Relaxed structures from a DFT study of interstitial H at the I2 stacking fault on (0001) in Zr (P63/mmc)

They can include metastable forms and reference structures, such as a clean host or a free molecule. Learned potentials proposed many of the starting structures, and made any amorphous part.

A guest at one site (HZr120), relaxed in r2SCAN:
121
Lattice="9.7341 -5.62 0 0 11.24 0 -1.6224 -0.9367 25.819" pbc="T T T"
Zr 6.488 -3.748 2.553
Zr 1.62 -0.937 2.554
Zr 4.865 -0.938 2.556
Zr 8.111 -0.938 2.553
Zr -0.001 1.872 2.554
Zr 3.243 1.872 2.553
Zr 6.488 1.872 2.553
Zr 1.621 4.682 2.556
Zr 4.865 4.682 2.553
Zr 8.111 4.683 2.555
Zr -0.001 7.492 2.553
Zr 3.244 7.492 2.553
Zr 4.865 -2.815 5.123
Zr 8.107 -2.81 5.122
Zr -0.003 -0.002 5.126
Zr 3.242 -0.002 5.126
Zr 6.49 0 5.123
Zr 1.62 2.808 5.126
Zr 4.867 2.81 5.122
Zr 8.109 2.805 5.122
Zr -0.005 5.62 5.123
Zr 3.245 5.62 5.123
Zr 6.484 5.62 5.122
Zr 1.62 8.426 5.122
Zr 6.488 -3.756 7.711
Zr 1.616 -0.942 7.708
Zr 4.873 -0.948 7.711
Zr 8.112 -0.942 7.712
Zr -0.008 1.87 7.708
Zr 3.24 1.871 7.707
Zr 6.479 1.864 7.711
Zr 1.616 4.694 7.711
Zr 4.854 4.679 7.711
Zr 8.092 4.672 7.711
Zr -0.009 7.496 7.711
Zr 3.24 7.495 7.712
Zr 4.878 -2.819 10.301
Zr 8.109 -2.816 10.295
Zr -0.055 -0.032 10.282
Zr 3.288 -0.033 10.282
Zr 6.495 -0.016 10.301
Zr 4.856 2.803 10.295
Zr 8.089 2.802 10.302
Zr 1.616 2.863 10.282
Zr -0.002 5.633 10.301
Zr 3.234 5.632 10.301
Zr 6.471 5.604 10.302
Zr 1.616 8.43 10.295
H 1.617 0.933 10.932
Zr 8.113 -4.683 12.898
Zr 3.257 -1.873 12.898
Zr 6.496 -1.87 12.899
Zr 4.878 0.937 12.898
Zr 8.118 0.94 12.903
Zr 0.007 3.757 12.898
Zr 3.251 3.756 12.898
Zr 6.496 3.75 12.899
Zr 1.628 6.56 12.899
Zr 4.873 6.56 12.903
Zr 0.001 9.367 12.898
Zr 1.63 0.941 12.962
Zr 6.495 -3.744 15.484
Zr 1.629 -0.946 15.495
Zr 4.873 -0.932 15.485
Zr 8.118 -0.932 15.484
Zr -0.005 1.883 15.495
Zr 3.263 1.883 15.496
Zr 6.497 1.877 15.484
Zr 1.63 4.685 15.485
Zr 4.874 4.688 15.484
Zr 8.12 4.688 15.485
Zr 0.006 7.496 15.484
Zr 3.253 7.496 15.484
Zr 8.113 -4.683 18.075
Zr 3.251 -1.873 18.075
Zr 6.494 -1.873 18.071
Zr 1.626 0.938 18.079
Zr 4.873 0.937 18.075
Zr 8.115 0.938 18.075
Zr 6.491 3.747 18.072
Zr 0.003 3.751 18.075
Zr 3.249 3.751 18.075
Zr 1.625 6.56 18.071
Zr 4.87 6.558 18.075
Zr 0.001 9.367 18.075
Zr 6.491 -3.744 20.644
Zr 1.625 -0.934 20.645
Zr 4.871 -0.936 20.644
Zr 8.113 -0.935 20.644
Zr 0.004 1.874 20.645
Zr 3.247 1.874 20.645
Zr 6.493 1.876 20.644
Zr 1.625 4.686 20.644
Zr 4.871 4.685 20.644
Zr 8.114 4.684 20.644
Zr 0.003 7.493 20.644
Zr 3.247 7.493 20.644
Zr 8.112 -4.683 23.22
Zr 3.246 -1.873 23.221
Zr 6.49 -1.873 23.221
Zr 1.622 0.936 23.222
Zr 4.868 0.937 23.221
Zr 8.112 0.937 23.222
Zr 0.001 3.747 23.221
Zr 3.245 3.747 23.221
Zr 6.489 3.746 23.222
Zr 1.623 6.557 23.221
Zr 4.867 6.556 23.222
Zr 0 9.366 23.22
Zr 3.245 -3.746 25.796
Zr 6.49 -3.747 25.796
Zr -1.621 -0.936 25.796
Zr 1.624 -0.937 25.797
Zr 4.868 -0.937 25.796
Zr 0.001 1.874 25.797
Zr 3.246 1.874 25.796
Zr 6.491 1.874 25.796
Zr -1.621 4.683 25.796
Zr 1.623 4.683 25.796
Zr 4.868 4.684 25.796
Zr 0.001 7.494 25.796

A guest at one site (HZr120), relaxed in r2SCAN:
121
Lattice="9.7341 -5.62 0 0 11.24 0 -1.6224 -0.9367 25.819" pbc="T T T"
Zr 6.487 -3.748 2.546
Zr 3.241 1.871 2.544
Zr -0.002 7.492 2.546
Zr 1.617 -0.94 2.551
Zr 4.867 -0.94 2.551
Zr 8.11 -0.939 2.557
Zr -0.005 1.87 2.551
Zr 6.489 1.869 2.551
Zr 1.62 4.684 2.551
Zr 4.864 4.685 2.551
Zr 8.108 4.681 2.557
Zr 3.242 7.492 2.557
Zr 4.869 -2.819 5.124
Zr 8.1 -2.813 5.124
Zr 0.002 0.001 5.131
Zr 3.241 -0.023 5.119
Zr 6.481 0.001 5.131
Zr 1.601 2.818 5.119
Zr 4.882 2.818 5.12
Zr 8.117 2.807 5.124
Zr -0.007 5.625 5.124
Zr 3.241 5.611 5.131
Zr 6.49 5.625 5.124
Zr 1.614 8.421 5.124
Zr 3.238 1.869 7.65
Zr 6.482 -3.751 7.71
Zr 1.618 -0.95 7.709
Zr 4.857 -0.951 7.709
Zr 8.104 -0.94 7.714
Zr -0.014 1.876 7.709
Zr 6.489 1.876 7.709
Zr 1.606 4.681 7.709
Zr 4.87 4.681 7.709
Zr 8.106 4.68 7.714
Zr -0.007 7.489 7.71
Zr 3.238 7.487 7.714
H 3.24 1.87 9.679
Zr 4.855 -2.827 10.312
Zr 8.097 -2.804 10.312
Zr 3.238 -0.062 10.317
Zr -0.003 -0.002 10.311
Zr 6.48 -0.003 10.311
Zr 1.566 2.835 10.317
Zr 4.911 2.835 10.318
Zr 8.114 2.816 10.311
Zr -0.02 5.617 10.312
Zr 3.238 5.612 10.311
Zr 6.496 5.618 10.311
Zr 1.621 8.414 10.312
Zr 8.125 -4.673 12.898
Zr 3.252 -1.885 12.901
Zr 6.488 -1.867 12.898
Zr 1.625 0.938 12.904
Zr 4.878 0.938 12.903
Zr 8.113 0.947 12.898
Zr -0.006 3.758 12.901
Zr 3.252 3.755 12.903
Zr 6.509 3.758 12.901
Zr 1.627 6.552 12.898
Zr 4.877 6.552 12.898
Zr 0.015 9.372 12.898
Zr 6.497 -3.743 15.483
Zr 1.63 -0.933 15.489
Zr 4.875 -0.933 15.489
Zr 8.117 -0.931 15.487
Zr 0.008 1.877 15.489
Zr 3.252 1.877 15.487
Zr 6.497 1.878 15.489
Zr 1.63 4.687 15.489
Zr 4.875 4.687 15.489
Zr 8.122 4.689 15.487
Zr 0.008 7.497 15.483
Zr 3.253 7.494 15.487
Zr 8.115 -4.681 18.071
Zr 3.249 -1.87 18.07
Zr 6.494 -1.872 18.072
Zr 1.627 0.939 18.073
Zr 4.872 0.939 18.073
Zr 8.117 0.939 18.071
Zr 0.005 3.748 18.07
Zr 3.249 3.749 18.073
Zr 6.493 3.748 18.071
Zr 1.626 6.56 18.072
Zr 4.872 6.56 18.071
Zr 0.004 9.368 18.071
Zr 6.493 -3.745 20.641
Zr 1.626 -0.937 20.642
Zr 4.87 -0.935 20.643
Zr 8.116 -0.935 20.641
Zr 0.002 1.876 20.642
Zr 3.249 1.875 20.642
Zr 6.493 1.875 20.643
Zr 1.626 4.685 20.643
Zr 4.871 4.685 20.643
Zr 8.116 4.685 20.642
Zr 0.003 7.495 20.641
Zr 3.249 7.495 20.641
Zr 8.113 -4.684 23.22
Zr 3.245 -1.874 23.22
Zr 6.491 -1.873 23.219
Zr 1.623 0.937 23.218
Zr 4.868 0.936 23.221
Zr 8.113 0.936 23.219
Zr 0 3.747 23.22
Zr 3.245 3.747 23.221
Zr 6.491 3.747 23.219
Zr 1.623 6.557 23.219
Zr 4.868 6.557 23.219
Zr 0 9.367 23.22
Zr 6.49 -3.745 25.793
Zr 1.623 -0.935 25.795
Zr 4.869 -0.938 25.796
Zr 8.111 -0.938 25.793
Zr 0.002 1.872 25.795
Zr 3.244 1.872 25.796
Zr 6.49 1.875 25.794
Zr 1.623 4.685 25.796
Zr 4.869 4.682 25.794
Zr 8.111 4.682 25.796
Zr 0.002 7.492 25.793
Zr 3.243 7.492 25.793

A guest at one site (HZr120), relaxed in r2SCAN:
121
Lattice="9.7341 -5.62 0 0 11.24 0 -1.6224 -0.9367 25.819" pbc="T T T"
Zr 6.488 -3.747 2.555
Zr 1.621 -0.938 2.555
Zr 4.866 -0.938 2.555
Zr 8.11 -0.938 2.558
Zr -0.002 1.872 2.555
Zr 3.243 1.872 2.554
Zr 6.489 1.872 2.556
Zr 1.621 4.683 2.555
Zr 4.865 4.683 2.556
Zr 8.11 4.682 2.558
Zr -0.001 7.492 2.555
Zr 3.243 7.493 2.558
Zr 4.866 -2.813 5.127
Zr 8.107 -2.812 5.127
Zr -0.001 -0.001 5.13
Zr 3.242 -0.007 5.128
Zr 6.486 -0.001 5.13
Zr 1.616 2.811 5.128
Zr 4.869 2.811 5.127
Zr 8.112 2.808 5.127
Zr -0.003 5.621 5.127
Zr 3.242 5.618 5.13
Zr 6.488 5.621 5.127
Zr 1.618 8.427 5.127
Zr 6.483 -3.75 7.717
Zr 1.617 -0.941 7.714
Zr 4.86 -0.941 7.714
Zr 8.105 -0.94 7.716
Zr -0.006 1.871 7.714
Zr 3.239 1.87 7.703
Zr 6.484 1.871 7.714
Zr 1.615 4.679 7.714
Zr 4.862 4.68 7.714
Zr 8.107 4.68 7.716
Zr -0.006 7.49 7.717
Zr 3.239 7.489 7.716
Zr 4.86 -2.816 10.303
Zr 8.105 -2.811 10.303
Zr -0.012 -0.007 10.302
Zr 3.239 -0.016 10.292
Zr 6.49 -0.008 10.302
Zr 1.606 2.813 10.292
Zr 4.872 2.813 10.291
Zr 8.108 2.809 10.303
Zr -0.009 5.617 10.303
Zr 3.238 5.625 10.302
Zr 6.486 5.617 10.303
Zr 1.618 8.424 10.303
H 3.245 1.873 11.599
Zr 8.116 -4.682 12.896
Zr 3.252 -1.878 12.897
Zr 6.499 -1.87 12.896
Zr 1.618 0.934 12.908
Zr 4.884 0.934 12.907
Zr 8.12 0.938 12.896
Zr 0 3.755 12.897
Zr 3.251 3.763 12.907
Zr 6.502 3.754 12.897
Zr 1.63 6.563 12.896
Zr 4.873 6.563 12.896
Zr 0.004 9.37 12.896
Zr 6.496 -3.743 15.481
Zr 1.628 -0.933 15.485
Zr 4.875 -0.933 15.485
Zr 8.12 -0.933 15.483
Zr 0.006 1.876 15.485
Zr 3.251 1.877 15.496
Zr 6.496 1.876 15.485
Zr 1.63 4.688 15.485
Zr 4.873 4.688 15.485
Zr 8.117 4.687 15.483
Zr 0.007 7.497 15.481
Zr 3.252 7.498 15.483
Zr 8.112 -4.681 18.072
Zr 3.248 -1.871 18.069
Zr 6.493 -1.874 18.072
Zr 1.621 0.936 18.072
Zr 4.875 0.936 18.071
Zr 8.117 0.939 18.072
Zr 0.004 3.748 18.069
Zr 6.491 3.748 18.069
Zr 3.248 3.754 18.071
Zr 1.624 6.56 18.072
Zr 4.872 6.56 18.072
Zr 0.002 9.366 18.072
Zr 6.491 -3.745 20.644
Zr 1.625 -0.936 20.643
Zr 4.869 -0.936 20.643
Zr 8.114 -0.935 20.641
Zr 0.001 1.875 20.643
Zr 3.247 1.875 20.645
Zr 6.492 1.875 20.643
Zr 1.624 4.685 20.643
Zr 4.87 4.685 20.643
Zr 8.114 4.685 20.641
Zr 0.002 7.494 20.644
Zr 3.247 7.494 20.641
Zr 8.112 -4.684 23.221
Zr 3.245 -1.874 23.22
Zr 6.49 -1.873 23.221
Zr 1.623 0.937 23.22
Zr 4.867 0.937 23.221
Zr 8.112 0.936 23.221
Zr 0 3.747 23.22
Zr 3.245 3.746 23.221
Zr 6.49 3.747 23.22
Zr 1.623 6.557 23.221
Zr 4.866 6.557 23.221
Zr -0.001 9.367 23.221
Zr 6.49 -3.746 25.797
Zr 1.623 -0.936 25.797
Zr 4.868 -0.937 25.797
Zr 8.112 -0.937 25.797
Zr 0.001 1.873 25.797
Zr 3.245 1.873 25.798
Zr 6.49 1.874 25.797
Zr 1.623 4.684 25.797
Zr 4.868 4.683 25.797
Zr 0.001 7.493 25.797
Zr 3.245 7.494 25.797
Zr -1.622 10.304 25.797

A guest at one site (HZr120), relaxed in r2SCAN:
121
Lattice="9.7341 -5.62 0 0 11.24 0 -1.6224 -0.9367 25.819" pbc="T T T"
Zr 1.636 -0.946 2.544
Zr -0.002 1.89 2.544
Zr 8.094 4.673 2.545
Zr 6.494 -3.751 2.558
Zr 4.873 -0.938 2.551
Zr 8.108 -0.931 2.552
Zr 3.237 1.869 2.558
Zr 6.483 1.867 2.551
Zr 1.623 4.689 2.551
Zr 4.859 4.681 2.551
Zr -0.002 7.5 2.558
Zr 3.248 7.488 2.552
Zr 4.869 -2.814 5.13
Zr 8.113 -2.802 5.123
Zr -0.001 -0.001 5.067
Zr 3.248 -0.01 5.123
Zr 6.486 -0.001 5.123
Zr 1.615 2.819 5.123
Zr 4.86 2.806 5.13
Zr 8.099 2.807 5.123
Zr -0.003 5.624 5.13
Zr 3.242 5.618 5.123
Zr 6.48 5.61 5.123
Zr 1.63 8.428 5.123
H -0.006 -0.003 7.12
Zr 6.489 -3.754 7.723
Zr 1.655 -0.964 7.746
Zr 4.872 -0.941 7.72
Zr 8.1 -0.93 7.72
Zr -0.007 1.916 7.746
Zr 3.231 1.866 7.722
Zr 6.476 1.86 7.72
Zr 1.62 4.69 7.72
Zr 4.849 4.679 7.72
Zr 8.065 4.657 7.745
Zr -0.007 7.497 7.723
Zr 3.244 7.48 7.72
Zr 4.857 -2.812 10.297
Zr 8.104 -2.807 10.314
Zr 3.244 -0.006 10.314
Zr 6.483 -0.003 10.315
Zr 1.617 2.813 10.314
Zr 4.863 2.808 10.296
Zr 8.101 2.803 10.314
Zr -0.007 5.613 10.297
Zr 3.238 5.617 10.315
Zr 6.477 5.614 10.314
Zr 1.621 8.423 10.314
Zr -0.006 -0.003 10.365
Zr 8.113 -4.676 12.913
Zr 3.249 -1.867 12.897
Zr 6.491 -1.868 12.9
Zr 1.637 0.945 12.912
Zr 4.878 0.946 12.9
Zr 8.122 0.936 12.901
Zr 0.007 3.748 12.897
Zr 3.258 3.752 12.9
Zr 6.499 3.753 12.897
Zr 1.627 6.556 12.9
Zr 4.871 6.567 12.901
Zr 0.007 9.365 12.913
Zr 6.493 -3.739 15.488
Zr 1.631 -0.932 15.489
Zr 4.873 -0.93 15.483
Zr 8.119 -0.934 15.484
Zr 0.008 1.879 15.489
Zr 3.258 1.881 15.488
Zr 6.5 1.879 15.484
Zr 1.631 4.686 15.483
Zr 4.877 4.691 15.484
Zr 8.118 4.687 15.49
Zr 0.008 7.493 15.488
Zr 3.25 7.498 15.484
Zr 8.115 -4.68 18.072
Zr 3.249 -1.871 18.07
Zr 6.492 -1.87 18.071
Zr 1.626 0.939 18.073
Zr 4.872 0.939 18.071
Zr 8.115 0.939 18.072
Zr 0.004 3.75 18.07
Zr 6.492 3.748 18.07
Zr 3.249 3.751 18.071
Zr 1.626 6.558 18.071
Zr 4.871 6.559 18.072
Zr 0.005 9.368 18.072
Zr 6.492 -3.745 20.643
Zr 1.625 -0.935 20.643
Zr 4.87 -0.935 20.641
Zr 8.114 -0.935 20.641
Zr 0.003 1.875 20.643
Zr 3.247 1.875 20.641
Zr 6.492 1.875 20.643
Zr 1.625 4.685 20.641
Zr 4.869 4.685 20.643
Zr 8.114 4.685 20.641
Zr 0.002 7.495 20.643
Zr 3.247 7.495 20.641
Zr 8.112 -4.685 23.219
Zr 3.245 -1.875 23.218
Zr 6.492 -1.872 23.218
Zr 1.624 0.938 23.22
Zr 4.865 0.938 23.218
Zr 8.112 0.935 23.22
Zr -0.001 3.748 23.218
Zr 3.245 3.745 23.218
Zr 6.492 3.748 23.218
Zr 1.624 6.558 23.218
Zr 4.866 6.558 23.22
Zr -0.002 9.368 23.219
Zr 3.245 -3.746 25.798
Zr 6.487 -3.744 25.793
Zr 1.626 -0.934 25.793
Zr 4.868 -0.936 25.787
Zr 0.004 1.875 25.793
Zr 3.246 1.874 25.798
Zr 6.49 1.871 25.793
Zr -1.622 4.683 25.798
Zr 1.623 4.684 25.787
Zr 4.865 4.686 25.793
Zr 8.112 4.684 25.79
Zr 0 7.49 25.793

A guest at one site (HZr120), relaxed in r2SCAN:
121
Lattice="9.7341 -5.62 0 0 11.24 0 -1.6224 -0.9367 25.819" pbc="T T T"
Zr 3.246 -0.046 0.011
Zr 1.584 2.833 0.011
Zr 4.907 2.832 0.01
Zr 6.488 -3.749 2.567
Zr 1.615 -0.947 2.565
Zr 4.872 -0.947 2.565
Zr 8.113 -0.94 2.555
Zr -0.012 1.87 2.565
Zr 3.243 1.871 2.614
Zr 6.498 1.87 2.565
Zr 1.616 4.691 2.565
Zr 4.869 4.691 2.565
Zr 8.108 4.68 2.555
Zr -0.002 7.491 2.567
Zr 3.243 7.495 2.555
Zr 4.865 -2.816 5.137
Zr 8.106 -2.812 5.136
Zr -0.001 -0.001 5.132
Zr 3.242 -0.01 5.145
Zr 6.486 -0.002 5.132
Zr 1.613 2.812 5.145
Zr 4.872 2.812 5.145
Zr 8.112 2.808 5.136
Zr -0.005 5.62 5.137
Zr 3.242 5.616 5.132
Zr 6.489 5.62 5.136
Zr 1.619 8.424 5.136
Zr 6.483 -3.752 7.724
Zr 1.614 -0.942 7.722
Zr 4.862 -0.942 7.722
Zr 8.106 -0.942 7.718
Zr -0.008 1.867 7.722
Zr 3.238 1.868 7.727
Zr 6.484 1.867 7.722
Zr 1.616 4.68 7.722
Zr 4.86 4.681 7.722
Zr 8.104 4.678 7.718
Zr -0.007 7.489 7.724
Zr 3.238 7.489 7.718
Zr 4.859 -2.815 10.306
Zr 8.106 -2.814 10.307
Zr -0.007 -0.005 10.305
Zr 3.238 -0.005 10.309
Zr 6.482 -0.004 10.304
Zr 1.616 2.806 10.309
Zr 4.861 2.806 10.308
Zr 8.105 2.806 10.306
Zr -0.007 5.614 10.306
Zr 3.238 5.615 10.304
Zr 6.484 5.615 10.306
Zr 1.617 8.425 10.307
Zr 8.12 -4.68 12.894
Zr 3.252 -1.87 12.895
Zr 6.497 -1.87 12.893
Zr 1.63 0.94 12.894
Zr 4.875 0.94 12.895
Zr 8.119 0.94 12.892
Zr 0.007 3.75 12.895
Zr 3.252 3.75 12.895
Zr 6.497 3.75 12.894
Zr 1.63 6.56 12.893
Zr 4.875 6.56 12.892
Zr 0.008 9.37 12.894
Zr 6.496 -3.741 15.478
Zr 1.629 -0.932 15.478
Zr 4.876 -0.934 15.48
Zr 8.116 -0.934 15.478
Zr 0.008 1.876 15.478
Zr 3.251 1.876 15.478
Zr 6.497 1.879 15.478
Zr 1.63 4.689 15.48
Zr 4.877 4.686 15.478
Zr 8.117 4.686 15.479
Zr 0.009 7.495 15.478
Zr 3.25 7.495 15.478
Zr 8.112 -4.685 18.063
Zr 3.251 -1.874 18.063
Zr 6.494 -1.873 18.069
Zr 1.625 0.937 18.059
Zr 4.873 0.935 18.063
Zr 8.115 0.938 18.059
Zr 6.491 3.747 18.069
Zr 0.003 3.751 18.063
Zr 3.247 3.751 18.063
Zr 1.625 6.559 18.069
Zr 4.87 6.557 18.059
Zr 0 9.366 18.063
Zr 6.486 -3.747 20.636
Zr 1.625 -0.952 20.628
Zr 4.862 -0.933 20.641
Zr 8.111 -0.932 20.635
Zr -0.012 1.882 20.628
Zr 3.26 1.882 20.628
Zr 6.497 1.873 20.635
Zr 1.624 4.676 20.641
Zr 4.871 4.688 20.635
Zr 8.121 4.688 20.641
Zr -0.002 7.489 20.636
Zr 3.249 7.489 20.635
Zr 8.106 -4.674 23.215
Zr 3.238 -1.884 23.215
Zr 6.482 -1.87 23.216
Zr 1.622 0.935 23.156
Zr 4.872 0.946 23.215
Zr 8.111 0.936 23.213
Zr -0.012 3.745 23.215
Zr 3.256 3.745 23.215
Zr 6.496 3.75 23.215
Zr 1.622 6.548 23.216
Zr 4.867 6.556 23.213
Zr 0.006 9.356 23.215
H 1.623 0.936 25.212
Zr 6.475 -3.742 25.798
Zr -1.62 -0.936 25.799
Zr 4.866 -0.937 25.799
Zr 8.1 -0.926 25.797
Zr 6.505 1.878 25.797
Zr 1.623 4.681 25.799
Zr 4.88 4.693 25.797
Zr -0.002 7.477 25.798
Zr 3.248 7.477 25.797

A guest at one site (HZr120), relaxed in r2SCAN:
121
Lattice="9.7341 -5.62 0 0 11.24 0 -1.6224 -0.9367 25.819" pbc="T T T"
Zr 6.484 -3.751 2.563
Zr 1.618 -0.939 2.552
Zr 4.867 -0.941 2.566
Zr 8.108 -0.938 2.563
Zr -0.003 1.87 2.552
Zr 3.238 1.869 2.552
Zr 6.487 1.87 2.563
Zr 1.619 4.684 2.566
Zr 4.863 4.682 2.563
Zr 8.105 4.679 2.566
Zr -0.006 7.489 2.563
Zr 3.242 7.49 2.563
Zr 4.863 -2.815 5.137
Zr 8.11 -2.815 5.13
Zr -0.002 -0.002 5.128
Zr 3.237 -0.002 5.128
Zr 6.486 -0.003 5.137
Zr 1.617 2.804 5.128
Zr 4.859 2.805 5.129
Zr 8.106 2.806 5.137
Zr -0.005 5.618 5.137
Zr 3.241 5.618 5.137
Zr 6.484 5.616 5.137
Zr 1.617 8.43 5.13
Zr 6.483 -3.752 7.719
Zr 1.615 -0.941 7.718
Zr 4.859 -0.941 7.72
Zr 8.104 -0.943 7.719
Zr -0.007 1.868 7.718
Zr 3.237 1.868 7.717
Zr 6.481 1.869 7.719
Zr 1.615 4.677 7.72
Zr 4.86 4.677 7.719
Zr 8.105 4.679 7.72
Zr -0.007 7.489 7.719
Zr 3.236 7.489 7.719
Zr 4.861 -2.814 10.306
Zr 8.106 -2.814 10.305
Zr -0.006 -0.004 10.305
Zr 3.239 -0.003 10.305
Zr 6.484 -0.004 10.306
Zr 1.617 2.806 10.305
Zr 4.861 2.806 10.305
Zr 8.106 2.806 10.306
Zr -0.006 5.616 10.306
Zr 3.239 5.616 10.306
Zr 6.483 5.616 10.306
Zr 1.616 8.426 10.305
Zr 8.119 -4.681 12.895
Zr 3.251 -1.87 12.894
Zr 6.496 -1.87 12.894
Zr 1.629 0.94 12.894
Zr 4.874 0.94 12.893
Zr 8.119 0.94 12.894
Zr 0.007 3.75 12.894
Zr 3.251 3.75 12.893
Zr 6.496 3.75 12.895
Zr 1.629 6.56 12.894
Zr 4.874 6.56 12.894
Zr 0.006 9.37 12.895
Zr 6.498 -3.743 15.48
Zr 1.63 -0.932 15.482
Zr 4.874 -0.933 15.48
Zr 8.121 -0.933 15.48
Zr 0.008 1.877 15.482
Zr 3.252 1.877 15.479
Zr 6.497 1.878 15.48
Zr 1.63 4.687 15.48
Zr 4.876 4.687 15.48
Zr 8.12 4.687 15.483
Zr 0.008 7.498 15.48
Zr 3.253 7.499 15.48
Zr 8.12 -4.682 18.072
Zr 3.247 -1.869 18.07
Zr 6.494 -1.869 18.062
Zr 1.625 0.938 18.071
Zr 4.874 0.939 18.063
Zr 8.116 0.938 18.063
Zr 0.006 3.746 18.07
Zr 3.251 3.75 18.063
Zr 6.498 3.751 18.07
Zr 1.629 6.558 18.062
Zr 4.871 6.559 18.063
Zr 0.006 9.372 18.072
Zr 6.491 -3.743 20.634
Zr 1.626 -0.934 20.648
Zr 4.874 -0.934 20.637
Zr 8.115 -0.934 20.636
Zr 0.005 1.875 20.648
Zr 3.252 1.877 20.634
Zr 6.494 1.874 20.637
Zr 1.629 4.687 20.637
Zr 4.87 4.686 20.637
Zr 8.119 4.687 20.648
Zr 0.004 7.492 20.634
Zr 3.249 7.494 20.636
Zr 8.083 -4.666 23.226
Zr 3.259 -1.881 23.214
Zr 6.492 -1.875 23.214
Zr 4.865 0.936 23.214
Zr 8.113 0.938 23.214
Zr 1.651 0.952 23.225
Zr 3.244 3.744 23.214
Zr 6.479 3.74 23.214
Zr 0.001 3.762 23.214
Zr 1.623 6.559 23.214
Zr 4.87 6.556 23.214
Zr 0.001 9.332 23.226
H 0 0 24.509
Zr 3.243 -3.746 25.804
Zr 6.476 -3.74 25.805
Zr 1.652 -0.955 25.793
Zr 4.865 -0.937 25.804
Zr 0 1.907 25.793
Zr 3.256 1.879 25.805
Zr 6.491 1.875 25.804
Zr -1.622 4.68 25.804
Zr 1.622 4.681 25.804
Zr 4.87 4.683 25.804
Zr 8.084 4.667 25.794
Zr 0 7.477 25.805
